Relaxed crystal structures

Na2Sb2(C2O4)F6 (C2/c), relaxed in r2SCAN:
{"group": "C2/c", "cell": {"a": 17.191, "b": 6.349, "c": 8.217, "beta": 97.93}, "sites": [["Na", "8f", 0.2094, 0.1151, 0.3225], ["Sb", "8f", 0.1055, 0.3772, 0.8901], ["C", "8f", 0.0322, 0.0729, 0.4719], ["O", "8f", 0.0288, 0.2641, 0.5045], ["O", "8f", 0.0833, 0.0131, 0.897], ["F", "8f", 0.1335, 0.3079, 0.1223], ["F", "8f", 0.1925, 0.411, 0.4564], ["F", "8f", 0.1966, 0.2338, 0.8116]]}

AlSb2Se2Cl4 (P-1), relaxed in r2SCAN:
{"group": "P-1", "cell": {"a": 9.368, "b": 11.346, "c": 11.887, "alpha": 67.62, "beta": 78.93, "gamma": 72.97}, "sites": [["Al", "2i", 0.1056, 0.187, 0.4689], ["Al", "2i", 0.1889, 0.6834, 0.9513], ["Sb", "2i", 0.2942, 0.5614, 0.4908], ["Sb", "2i", 0.3454, 0.9864, 0.9279], ["Sb", "2i", 0.437, 0.142, 0.675], ["Sb", "2i", 0.4417, 0.3711, 0.8301], ["Se", "2i", 0.2422, 0.3463, 0.716], ["Se", "2i", 0.3492, 0.7872, 0.2643], ["Se", "2i", 0.3783, 0.151, 0.0283], ["Se", "2i", 0.489, 0.6006, 0.5961], ["Cl", "2i", 0.0082, 0.8448, 0.9628], ["Cl", "2i", 0.1125, 0.8158, 0.5606], ["Cl", "2i", 0.1074, 0.3893, 0.4245], ["Cl", "2i", 0.1324, 0.0887, 0.6616], ["Cl", "2i", 0.13, 0.565, 0.8714], ["Cl", "2i", 0.261, 0.5627, 0.1296], ["Cl", "2i", 0.2827, 0.1044, 0.3584], ["Cl", "2i", 0.3795, 0.7546, 0.8389]]}

CsSb2S4 (P-1), relaxed in r2SCAN:
{"group": "P-1", "cell": {"a": 6.69, "b": 6.711, "c": 9.744, "alpha": 80.65, "beta": 89.62, "gamma": 76.33}, "sites": [["Cs", "2i", 0.1892, 0.157, 0.0762], ["Sb", "2i", 0.1545, 0.1832, 0.5536], ["Sb", "2i", 0.3997, 0.5935, 0.6814], ["S", "2i", 0.0859, 0.4707, 0.7231], ["S", "2i", 0.1985, 0.8402, 0.4141], ["S", "2i", 0.3004, 0.9267, 0.7674], ["S", "2i", 0.4185, 0.5725, 0.0774]]}
